Relaxed structures from a DFT study of In on C's site at the coherent twin boundary on (111) in C (Fd-3m)

They can include metastable forms and reference structures, such as a clean host or a free molecule. Learned potentials proposed many of the starting structures, and made any amorphous part.

A guest at one site (C431In, net moment 1 μB), relaxed in r2SCAN:
432
Lattice="7.5515 -4.3599 0 0 8.7197 0 0 0 37.0507" pbc="T T T"
C 3.791 -2.188 1.517
C 6.282 -2.118 1.532
In 0.001 0 1.485
C 2.577 -0.021 1.532
C 5.035 0 1.518
C 6.245 2.139 1.532
C 1.27 2.242 1.532
C 3.762 2.172 1.517
C 4.976 4.339 1.532
C 0.001 4.376 1.517
C 2.518 4.36 1.518
C 1.307 6.499 1.532
C 5.036 -2.907 2.045
C 3.823 -0.735 2.036
C 6.277 -0.682 2.036
C 5.005 1.416 2.036
C 2.517 1.453 2.045
C 3.729 3.625 2.036
C 1.276 3.678 2.036
C 0.001 5.814 2.045
C 2.548 5.776 2.036
C 1.545 -0.892 2.171
C 0.001 1.783 2.171
C 6.008 3.468 2.171
C 5.033 -2.906 3.592
C 1.313 -0.758 3.635
C 3.79 -0.732 3.6
C 6.291 -0.713 3.6
C 5.024 1.444 3.6
C 0.001 1.515 3.634
C 2.52 1.454 3.593
C 1.262 3.647 3.6
C 3.763 3.628 3.6
C 6.24 3.602 3.635
C 0.001 5.81 3.593
C 2.529 5.804 3.6
C 6.284 -3.628 4.112
C 5.04 -1.451 4.113
C 1.269 0.732 4.112
C 3.776 0.721 4.113
C 6.289 0.73 4.113
C 2.512 2.909 4.113
C 1.264 5.09 4.113
C 3.777 5.081 4.113
C 0.001 7.255 4.112
C 2.549 -1.472 4.158
C 0.001 2.942 4.157
C 5.004 2.888 4.158
C 6.292 -3.632 5.653
C 2.535 -1.464 5.677
C 5.038 -1.454 5.657
C 1.261 0.728 5.653
C 3.774 0.724 5.657
C 6.292 0.73 5.657
C 0.001 2.927 5.677
C 2.514 2.906 5.657
C 5.017 2.896 5.677
C 1.261 5.089 5.657
C 3.779 5.083 5.657
C 0.001 7.264 5.653
C 3.785 -2.185 6.181
C 6.294 -2.176 6.173
C 0.001 0 6.163
C 2.521 -0.003 6.173
C 5.035 0 6.169
C 1.258 2.183 6.173
C 3.767 2.174 6.181
C 6.29 2.178 6.173
C 0.001 4.37 6.181
C 2.518 4.36 6.169
C 5.032 4.357 6.173
C 1.263 6.538 6.173
C 3.782 -2.183 7.713
C 6.294 -2.18 7.709
C 0.001 0 7.704
C 2.518 0 7.709
C 5.035 0 7.708
C 1.259 2.18 7.709
C 3.771 2.177 7.713
C 6.293 2.18 7.709
C 0.001 4.366 7.713
C 2.518 4.36 7.708
C 5.035 4.36 7.709
C 1.259 6.539 7.709
C 5.037 -2.908 8.229
C 1.259 -0.727 8.223
C 3.777 -0.728 8.225
C 6.294 -0.726 8.225
C 0.001 1.453 8.223
C 2.516 1.452 8.229
C 5.034 1.452 8.225
C 1.259 3.634 8.225
C 3.775 3.632 8.225
C 6.294 3.633 8.223
C 0.001 5.815 8.229
C 2.519 5.812 8.225
C 5.036 -2.907 9.788
C 1.259 -0.727 9.786
C 3.777 -0.727 9.787
C 6.293 -0.727 9.787
C 0.001 1.453 9.786
C 2.517 1.452 9.788
C 5.035 1.453 9.787
C 1.259 3.633 9.787
C 3.776 3.633 9.787
C 6.294 3.633 9.786
C 0.001 5.814 9.788
C 2.518 5.813 9.787
C 3.777 -2.18 10.303
C 6.294 -2.18 10.303
C 0.001 0 10.302
C 2.518 -0.001 10.303
C 5.035 0 10.303
C 1.259 2.18 10.303
C 3.776 2.18 10.303
C 6.293 2.18 10.303
C 0.001 4.36 10.303
C 2.518 4.36 10.303
C 5.035 4.359 10.303
C 1.259 6.54 10.303
C 3.776 -2.18 11.839
C 6.294 -2.18 11.839
C 0.001 0 11.839
C 2.518 -0.001 11.839
C 5.035 0 11.839
C 1.259 2.18 11.839
C 3.776 2.18 11.839
C 6.293 2.18 11.839
C 0.001 4.36 11.839
C 2.518 4.36 11.839
C 5.035 4.359 11.839
C 1.259 6.54 11.839
C 6.294 -3.634 12.351
C 2.518 -1.454 12.352
C 5.035 -1.454 12.352
C 1.259 0.726 12.351
C 3.776 0.726 12.352
C 6.293 0.727 12.352
C 0.001 2.906 12.352
C 2.518 2.906 12.352
C 5.035 2.906 12.352
C 1.259 5.086 12.352
C 3.776 5.086 12.352
C 0.001 7.266 12.351
C 6.294 -3.633 13.889
C 2.518 -1.454 13.889
C 5.035 -1.454 13.889
C 1.259 0.726 13.889
C 3.776 0.726 13.889
C 6.293 0.726 13.889
C 0.001 2.906 13.889
C 2.518 2.906 13.889
C 5.035 2.906 13.889
C 1.259 5.086 13.889
C 3.776 5.086 13.889
C 0.001 7.266 13.889
C 5.035 -2.907 14.401
C 1.259 -0.727 14.401
C 3.776 -0.727 14.401
C 6.293 -0.727 14.401
C 0.001 1.453 14.401
C 2.518 1.453 14.401
C 5.035 1.453 14.401
C 1.259 3.633 14.401
C 3.776 3.633 14.401
C 6.293 3.633 14.401
C 0.001 5.813 14.401
C 2.518 5.813 14.401
C 5.035 -2.907 15.938
C 1.259 -0.727 15.938
C 3.776 -0.727 15.938
C 6.293 -0.727 15.938
C 0.001 1.453 15.938
C 2.518 1.453 15.938
C 5.035 1.453 15.938
C 1.259 3.633 15.938
C 3.776 3.633 15.938
C 6.293 3.633 15.938
C 0.001 5.813 15.938
C 2.518 5.813 15.938
C 3.776 -2.18 16.451
C 6.293 -2.18 16.451
C 0.001 0 16.451
C 2.518 0 16.451
C 5.035 0 16.451
C 1.259 2.18 16.451
C 3.776 2.18 16.451
C 6.293 2.18 16.451
C 0.001 4.36 16.451
C 2.518 4.36 16.451
C 5.035 4.36 16.451
C 1.259 6.54 16.451
C 3.776 -2.18 17.988
C 6.293 -2.18 17.988
C 0.001 0 17.988
C 2.518 0 17.988
C 5.035 0 17.988
C 1.259 2.18 17.988
C 3.776 2.18 17.988
C 6.293 2.18 17.988
C 0.001 4.36 17.988
C 2.518 4.36 17.988
C 5.035 4.36 17.988
C 1.259 6.54 17.988
C 6.293 -3.633 18.5
C 2.518 -1.453 18.5
C 5.035 -1.453 18.5
C 1.259 0.726 18.5
C 3.776 0.726 18.5
C 6.293 0.726 18.5
C 0.001 2.906 18.5
C 2.518 2.906 18.5
C 5.035 2.906 18.5
C 1.259 5.086 18.5
C 3.776 5.086 18.5
C 0.001 7.266 18.5
C 6.293 -3.633 20.038
C 2.518 -1.453 20.038
C 5.035 -1.453 20.038
C 1.259 0.726 20.038
C 3.776 0.726 20.038
C 6.293 0.726 20.038
C 0.001 2.906 20.038
C 2.518 2.906 20.038
C 5.035 2.906 20.038
C 1.259 5.086 20.038
C 3.776 5.086 20.038
C 0.001 7.266 20.038
C 5.035 -2.907 20.55
C 1.259 -0.727 20.55
C 3.776 -0.727 20.55
C 6.293 -0.727 20.55
C 0.001 1.453 20.55
C 2.518 1.453 20.55
C 5.035 1.453 20.55
C 1.259 3.633 20.55
C 3.776 3.633 20.55
C 6.293 3.633 20.55
C 0.001 5.813 20.55
C 2.518 5.813 20.55
C 5.035 -2.907 22.087
C 1.259 -0.727 22.087
C 3.776 -0.727 22.087
C 6.293 -0.727 22.087
C 0 1.453 22.087
C 2.518 1.453 22.087
C 5.035 1.453 22.087
C 1.259 3.633 22.087
C 3.776 3.633 22.087
C 6.293 3.633 22.087
C 0 5.813 22.087
C 2.518 5.813 22.087
C 3.776 -2.18 22.6
C 6.293 -2.18 22.6
C 0 0 22.6
C 2.518 0 22.6
C 5.035 0 22.6
C 1.259 2.18 22.6
C 3.776 2.18 22.6
C 6.293 2.18 22.6
C 0 4.36 22.6
C 2.518 4.36 22.6
C 5.035 4.36 22.6
C 1.259 6.54 22.6
C 3.776 -2.18 24.137
C 6.293 -2.18 24.137
C 0 0 24.137
C 2.518 0 24.137
C 5.035 0 24.137
C 1.259 2.18 24.137
C 3.776 2.18 24.137
C 6.293 2.18 24.137
C 0 4.36 24.137
C 2.518 4.36 24.137
C 5.035 4.36 24.137
C 1.259 6.54 24.137
C 6.293 -3.633 24.649
C 2.518 -1.453 24.649
C 5.035 -1.453 24.649
C 1.259 0.727 24.649
C 3.776 0.727 24.649
C 6.293 0.726 24.649
C 0 2.906 24.649
C 2.518 2.906 24.649
C 5.035 2.906 24.649
C 1.259 5.086 24.649
C 3.776 5.086 24.649
C 0 7.266 24.649
C 6.293 -3.633 26.185
C 2.518 -1.453 26.185
C 5.035 -1.453 26.185
C 1.259 0.727 26.185
C 3.776 0.727 26.185
C 6.293 0.726 26.185
C 0 2.906 26.185
C 2.518 2.906 26.185
C 5.035 2.906 26.185
C 1.259 5.086 26.185
C 3.776 5.086 26.185
C 0 7.266 26.185
C 5.035 -2.907 26.701
C 1.259 -0.727 26.701
C 3.776 -0.727 26.701
C 6.293 -0.727 26.701
C 0 1.453 26.701
C 2.518 1.453 26.701
C 5.035 1.453 26.701
C 1.259 3.633 26.701
C 3.776 3.633 26.701
C 6.293 3.633 26.701
C 0 5.813 26.701
C 2.518 5.813 26.701
C 5.035 -2.907 28.263
C 1.259 -0.727 28.263
C 3.776 -0.727 28.262
C 6.293 -0.727 28.262
C 0 1.453 28.263
C 2.518 1.453 28.263
C 5.035 1.453 28.262
C 1.259 3.633 28.262
C 3.776 3.633 28.262
C 6.294 3.633 28.263
C 0 5.813 28.263
C 2.517 5.813 28.262
C 6.293 -3.633 28.779
C 2.517 -1.453 28.778
C 5.034 -1.453 28.779
C 1.259 0.727 28.779
C 3.777 0.727 28.779
C 6.293 0.726 28.779
C 0 2.906 28.778
C 2.518 2.907 28.779
C 5.035 2.907 28.778
C 1.259 5.086 28.779
C 3.776 5.087 28.779
C 0 7.266 28.779
C 6.293 -3.633 30.316
C 2.517 -1.453 30.313
C 5.034 -1.453 30.315
C 1.259 0.727 30.316
C 3.777 0.727 30.315
C 6.293 0.725 30.315
C 0 2.906 30.313
C 2.519 2.907 30.315
C 5.035 2.907 30.313
C 1.259 5.085 30.315
C 3.775 5.087 30.315
C 0 7.266 30.316
C 3.773 -2.178 30.826
C 6.292 -2.179 30.827
C 0 0 30.829
C 2.519 0 30.827
C 5.035 0 30.829
C 1.26 2.181 30.827
C 3.779 2.182 30.826
C 6.293 2.178 30.827
C 0 4.356 30.826
C 2.518 4.36 30.829
C 5.033 4.36 30.827
C 1.259 6.538 30.827
C 3.772 -2.177 32.362
C 6.291 -2.178 32.364
C 0 0 32.367
C 2.521 0.001 32.364
C 5.035 0 32.369
C 1.262 2.182 32.364
C 3.781 2.182 32.362
C 6.293 2.176 32.364
C 0 4.355 32.362
C 2.518 4.36 32.369
C 5.031 4.361 32.364
C 1.26 6.536 32.364
C 5.024 -2.901 32.869
C 1.263 -0.729 32.875
C 3.776 -0.726 32.882
C 6.293 -0.727 32.881
C 0 1.458 32.875
C 2.528 1.459 32.869
C 5.036 1.453 32.881
C 1.26 3.633 32.882
C 3.776 3.634 32.881
C 6.289 3.631 32.875
C 0 5.801 32.869
C 2.517 5.813 32.882
C 5.019 -2.898 34.398
C 1.267 -0.731 34.407
C 3.777 -0.725 34.426
C 6.292 -0.727 34.426
C 0 1.463 34.407
C 2.533 1.462 34.398
C 5.035 1.452 34.426
C 1.261 3.633 34.426
C 3.775 3.634 34.426
C 6.285 3.628 34.407
C 0 5.795 34.398
C 2.517 5.812 34.426
C 6.26 -3.614 34.891
C 2.521 -1.455 34.939
C 5.033 -1.452 34.938
C 1.292 0.746 34.891
C 3.778 0.728 34.938
C 6.293 0.724 34.938
C 0 2.91 34.939
C 2.52 2.908 34.938
C 5.031 2.905 34.939
C 1.259 5.084 34.938
C 3.774 5.088 34.938
C 0 7.228 34.891
C 6.276 -3.624 36.405
C 1.276 0.736 36.405
C 0 7.247 36.405
C 2.524 -1.457 36.491
C 5.037 -1.453 36.491
C 3.775 0.724 36.491
C 6.292 0.729 36.491
C 0 2.914 36.49
C 2.515 2.907 36.491
C 5.029 2.903 36.49
C 1.26 5.089 36.491
C 3.777 5.084 36.491
C 0 0 36.648
C 3.784 -2.185 37.012
C 6.299 -2.173 37.001
C 2.521 -0.008 37.001
C 5.035 0 37.01
C 1.254 2.187 37.001
C 3.768 2.175 37.012
C 6.285 2.181 37.001
C 0 4.369 37.012
C 2.518 4.36 37.01
C 5.031 4.352 37.001
C 1.268 6.541 37.001

A guest at one site (C431In, net moment 1 μB), relaxed in r2SCAN:
432
Lattice="7.5515 -4.3599 0 0 8.7197 0 0 0 37.0507" pbc="T T T"
In 0 0 0
C 3.768 -2.175 1.524
C 6.285 -2.181 1.534
C 2.521 0.008 1.534
C 5.035 0 1.526
C 1.268 2.179 1.534
C 3.784 2.185 1.524
C 6.299 2.173 1.534
C 0 4.351 1.524
C 2.518 4.36 1.526
C 5.031 4.368 1.534
C 1.254 6.533 1.534
C 0 0 1.887
C 5.029 -2.903 2.045
C 3.775 -0.724 2.044
C 6.292 -0.729 2.044
C 2.524 1.457 2.045
C 5.037 1.453 2.044
C 1.26 3.631 2.044
C 3.777 3.635 2.044
C 0 5.806 2.045
C 2.515 5.813 2.044
C 1.276 -0.736 2.131
C 0 1.473 2.131
C 6.276 3.624 2.131
C 5.031 -2.905 3.597
C 1.292 -0.746 3.645
C 3.778 -0.728 3.598
C 6.293 -0.724 3.598
C 0 1.492 3.645
C 2.521 1.455 3.597
C 5.033 1.452 3.598
C 1.259 3.636 3.598
C 3.774 3.632 3.598
C 6.26 3.614 3.645
C 0 5.809 3.597
C 2.52 5.812 3.598
C 6.285 -3.628 4.129
C 2.533 -1.462 4.138
C 5.035 -1.452 4.109
C 1.267 0.731 4.129
C 3.777 0.725 4.109
C 6.292 0.727 4.109
C 0 2.925 4.138
C 2.517 2.908 4.109
C 5.019 2.898 4.138
C 1.261 5.086 4.109
C 3.775 5.085 4.109
C 0 7.257 4.129
C 6.289 -3.631 5.661
C 2.528 -1.459 5.667
C 5.035 -1.453 5.654
C 1.263 0.729 5.661
C 3.776 0.726 5.654
C 6.293 0.727 5.654
C 0 2.919 5.667
C 2.517 2.907 5.654
C 5.024 2.901 5.667
C 1.26 5.087 5.654
C 3.776 5.086 5.654
C 0 7.262 5.661
C 3.781 -2.182 6.174
C 6.293 -2.176 6.172
C 0 0 6.169
C 2.521 -0.001 6.172
C 5.035 0 6.167
C 1.259 2.184 6.172
C 3.772 2.177 6.174
C 6.29 2.178 6.172
C 0 4.365 6.174
C 2.518 4.36 6.167
C 5.031 4.359 6.172
C 1.262 6.538 6.172
C 3.779 -2.182 7.709
C 6.293 -2.178 7.708
C 0 0 7.706
C 2.519 0 7.708
C 5.035 0 7.706
C 1.259 2.181 7.708
C 3.773 2.178 7.709
C 6.292 2.179 7.708
C 0 4.363 7.709
C 2.518 4.36 7.706
C 5.033 4.36 7.708
C 1.26 6.539 7.708
C 5.035 -2.907 8.225
C 1.26 -0.727 8.222
C 3.777 -0.727 8.223
C 6.293 -0.725 8.223
C 0 1.454 8.222
C 2.517 1.453 8.225
C 5.034 1.453 8.223
C 1.259 3.635 8.223
C 3.775 3.633 8.223
C 6.293 3.633 8.222
C 0 5.814 8.225
C 2.519 5.813 8.223
C 5.035 -2.907 9.786
C 1.259 -0.727 9.784
C 3.777 -0.727 9.785
C 6.293 -0.726 9.785
C 0 1.453 9.784
C 2.517 1.453 9.786
C 5.034 1.453 9.785
C 1.259 3.634 9.785
C 3.776 3.633 9.785
C 6.293 3.633 9.784
C 0 5.814 9.786
C 2.518 5.813 9.785
C 3.776 -2.18 10.301
C 6.293 -2.18 10.301
C 0 0 10.3
C 2.518 0 10.301
C 5.035 0 10.301
C 1.259 2.18 10.301
C 3.776 2.18 10.301
C 6.293 2.18 10.301
C 0 4.36 10.301
C 2.518 4.36 10.301
C 5.035 4.36 10.301
C 1.259 6.54 10.301
C 3.776 -2.18 11.837
C 6.293 -2.18 11.837
C 0 0 11.837
C 2.518 0 11.837
C 5.035 0 11.837
C 1.259 2.18 11.837
C 3.776 2.18 11.837
C 6.293 2.18 11.837
C 0 4.36 11.837
C 2.518 4.36 11.837
C 5.035 4.36 11.837
C 1.259 6.54 11.837
C 6.293 -3.633 12.349
C 2.518 -1.453 12.349
C 5.035 -1.453 12.349
C 1.259 0.727 12.349
C 3.776 0.727 12.349
C 6.293 0.727 12.349
C 0 2.907 12.349
C 2.518 2.907 12.349
C 5.035 2.907 12.349
C 1.259 5.087 12.349
C 3.776 5.086 12.349
C 0 7.267 12.349
C 6.293 -3.633 13.886
C 2.518 -1.453 13.887
C 5.035 -1.453 13.887
C 1.259 0.727 13.886
C 3.776 0.727 13.887
C 6.293 0.727 13.887
C 0 2.907 13.887
C 2.518 2.907 13.887
C 5.035 2.907 13.887
C 1.259 5.087 13.887
C 3.776 5.087 13.887
C 0 7.266 13.886
C 5.035 -2.907 14.399
C 1.259 -0.727 14.399
C 3.776 -0.727 14.399
C 6.293 -0.727 14.399
C 0 1.453 14.399
C 2.518 1.453 14.399
C 5.035 1.453 14.399
C 1.259 3.633 14.399
C 3.776 3.633 14.399
C 6.293 3.633 14.399
C 0 5.813 14.399
C 2.518 5.813 14.399
C 5.035 -2.907 15.936
C 1.259 -0.727 15.936
C 3.776 -0.727 15.936
C 6.293 -0.727 15.936
C 0 1.453 15.936
C 2.518 1.453 15.936
C 5.035 1.453 15.936
C 1.259 3.633 15.936
C 3.776 3.633 15.936
C 6.293 3.633 15.936
C 0 5.813 15.936
C 2.518 5.813 15.936
C 3.776 -2.18 16.448
C 6.293 -2.18 16.448
C 0 0 16.448
C 2.518 0 16.448
C 5.035 0 16.448
C 1.259 2.18 16.448
C 3.776 2.18 16.448
C 6.293 2.18 16.448
C 0 4.36 16.448
C 2.518 4.36 16.448
C 5.035 4.36 16.448
C 1.259 6.54 16.448
C 3.776 -2.18 17.986
C 6.293 -2.18 17.986
C 0 0 17.986
C 2.518 0 17.986
C 5.035 0 17.986
C 1.259 2.18 17.986
C 3.776 2.18 17.986
C 6.293 2.18 17.986
C 0 4.36 17.986
C 2.518 4.36 17.986
C 5.035 4.36 17.986
C 1.259 6.54 17.986
C 6.293 -3.633 18.498
C 2.518 -1.453 18.498
C 5.035 -1.453 18.498
C 1.259 0.727 18.498
C 3.776 0.727 18.498
C 6.293 0.727 18.498
C 0 2.907 18.498
C 2.518 2.907 18.498
C 5.035 2.907 18.498
C 1.259 5.087 18.498
C 3.776 5.087 18.498
C 0 7.266 18.498
C 6.293 -3.633 20.035
C 2.518 -1.453 20.035
C 5.035 -1.453 20.035
C 1.259 0.727 20.035
C 3.776 0.727 20.035
C 6.293 0.727 20.035
C 0 2.907 20.035
C 2.518 2.907 20.035
C 5.035 2.907 20.035
C 1.259 5.087 20.035
C 3.776 5.087 20.035
C 0 7.266 20.035
C 5.035 -2.907 20.548
C 1.259 -0.727 20.548
C 3.776 -0.727 20.548
C 6.293 -0.727 20.548
C 0 1.453 20.548
C 2.518 1.453 20.548
C 5.035 1.453 20.548
C 1.259 3.633 20.548
C 3.776 3.633 20.548
C 6.293 3.633 20.548
C 0 5.813 20.548
C 2.518 5.813 20.548
C 5.035 -2.907 22.085
C 1.259 -0.727 22.085
C 3.776 -0.727 22.085
C 6.293 -0.727 22.085
C 0 1.453 22.085
C 2.518 1.453 22.085
C 5.035 1.453 22.085
C 1.259 3.633 22.085
C 3.776 3.633 22.085
C 6.293 3.633 22.085
C 0 5.813 22.085
C 2.518 5.813 22.085
C 3.776 -2.18 22.597
C 6.293 -2.18 22.597
C 0 0 22.597
C 2.518 0 22.597
C 5.035 0 22.597
C 1.259 2.18 22.597
C 3.776 2.18 22.597
C 6.293 2.18 22.597
C 0 4.36 22.597
C 2.518 4.36 22.597
C 5.035 4.36 22.597
C 1.259 6.54 22.597
C 3.776 -2.18 24.135
C 6.293 -2.18 24.135
C 0 0 24.135
C 2.518 0 24.135
C 5.035 0 24.135
C 1.259 2.18 24.135
C 3.776 2.18 24.135
C 6.293 2.18 24.135
C 0 4.36 24.135
C 2.518 4.36 24.135
C 5.035 4.36 24.135
C 1.259 6.54 24.135
C 6.293 -3.633 24.647
C 2.518 -1.453 24.647
C 5.035 -1.453 24.647
C 1.259 0.727 24.647
C 3.776 0.727 24.647
C 6.293 0.727 24.647
C 0 2.907 24.647
C 2.518 2.907 24.647
C 5.035 2.907 24.647
C 1.259 5.087 24.647
C 3.776 5.087 24.647
C 0 7.266 24.647
C 6.293 -3.633 26.183
C 2.518 -1.453 26.183
C 5.035 -1.453 26.183
C 1.259 0.727 26.183
C 3.776 0.727 26.183
C 6.293 0.727 26.183
C 0 2.906 26.183
C 2.518 2.907 26.183
C 5.035 2.907 26.183
C 1.259 5.087 26.183
C 3.776 5.087 26.183
C 0 7.266 26.183
C 5.035 -2.907 26.699
C 1.259 -0.726 26.699
C 3.776 -0.727 26.699
C 6.293 -0.727 26.699
C 0 1.453 26.699
C 2.518 1.453 26.699
C 5.035 1.453 26.699
C 1.259 3.633 26.699
C 3.776 3.633 26.699
C 6.294 3.633 26.699
C 0 5.813 26.699
C 2.518 5.813 26.699
C 5.035 -2.907 28.261
C 1.259 -0.726 28.26
C 3.776 -0.726 28.26
C 6.293 -0.727 28.26
C 0 1.453 28.26
C 2.518 1.453 28.261
C 5.035 1.453 28.26
C 1.259 3.633 28.26
C 3.776 3.633 28.26
C 6.294 3.633 28.26
C 0 5.813 28.261
C 2.517 5.813 28.26
C 6.294 -3.633 28.777
C 2.516 -1.453 28.775
C 5.035 -1.453 28.776
C 1.259 0.726 28.777
C 3.777 0.727 28.776
C 6.293 0.726 28.776
C 0 2.905 28.775
C 2.518 2.907 28.776
C 5.036 2.907 28.775
C 1.259 5.086 28.776
C 3.776 5.087 28.776
C 0 7.267 28.777
C 6.293 -3.633 30.315
C 2.516 -1.452 30.309
C 5.034 -1.453 30.313
C 1.259 0.727 30.315
C 3.777 0.727 30.313
C 6.293 0.725 30.313
C 0 2.904 30.309
C 2.519 2.907 30.313
C 5.037 2.908 30.309
C 1.259 5.085 30.313
C 3.775 5.087 30.313
C 0 7.267 30.315
C 3.771 -2.177 30.821
C 6.293 -2.18 30.825
C 0 0 30.831
C 2.518 0 30.825
C 5.035 0 30.827
C 1.259 2.18 30.825
C 3.781 2.183 30.821
C 6.293 2.18 30.825
C 0 4.354 30.821
C 2.518 4.36 30.827
C 5.035 4.36 30.825
C 1.259 6.54 30.825
C 3.767 -2.175 32.354
C 6.29 -2.179 32.363
C 0 0 32.373
C 2.521 0.003 32.363
C 5.035 0 32.366
C 1.263 2.181 32.363
C 3.785 2.185 32.354
C 6.294 2.176 32.363
C 0 4.349 32.354
C 2.518 4.36 32.366
C 5.032 4.362 32.363
C 1.258 6.536 32.363
C 5.017 -2.896 32.859
C 1.261 -0.728 32.883
C 3.774 -0.724 32.878
C 6.292 -0.73 32.878
C 0 1.456 32.883
C 2.535 1.463 32.859
C 5.038 1.454 32.878
C 1.26 3.63 32.878
C 3.778 3.636 32.878
C 6.291 3.632 32.883
C 0 5.793 32.859
C 2.514 5.814 32.878
C 5.004 -2.889 34.378
C 1.269 -0.732 34.424
C 3.775 -0.721 34.423
C 6.289 -0.73 34.423
C 0 1.465 34.424
C 2.549 1.471 34.378
C 5.04 1.451 34.423
C 1.264 3.63 34.423
C 3.777 3.639 34.423
C 6.283 3.627 34.424
C 0 5.777 34.378
C 2.512 5.811 34.423
C 6.24 -3.602 34.901
C 2.52 -1.455 34.943
C 5.024 -1.444 34.936
C 3.79 0.732 34.936
C 6.291 0.713 34.936
C 1.313 0.758 34.901
C 0 2.909 34.943
C 2.529 2.916 34.936
C 5.033 2.905 34.943
C 1.261 5.072 34.936
C 3.763 5.091 34.936
C 0 7.204 34.901
C 6.008 -3.468 36.365
C 1.545 0.891 36.365
C 0.001 6.936 36.365
C 2.517 -1.453 36.491
C 5.005 -1.416 36.5
C 3.823 0.734 36.5
C 6.277 0.682 36.5
C 0 2.906 36.491
C 2.548 2.943 36.5
C 5.035 2.907 36.491
C 1.276 5.042 36.5
C 3.729 5.094 36.5
C 3.762 -2.172 37.019
C 6.245 -2.139 37.004
C 2.577 0.021 37.004
C 5.035 0 37.018
C 6.282 2.118 37.004
C 1.307 2.221 37.004
C 3.79 2.188 37.019
C 0 4.343 37.019
C 2.518 4.36 37.018
C 4.975 4.381 37.004
C 1.27 6.478 37.004
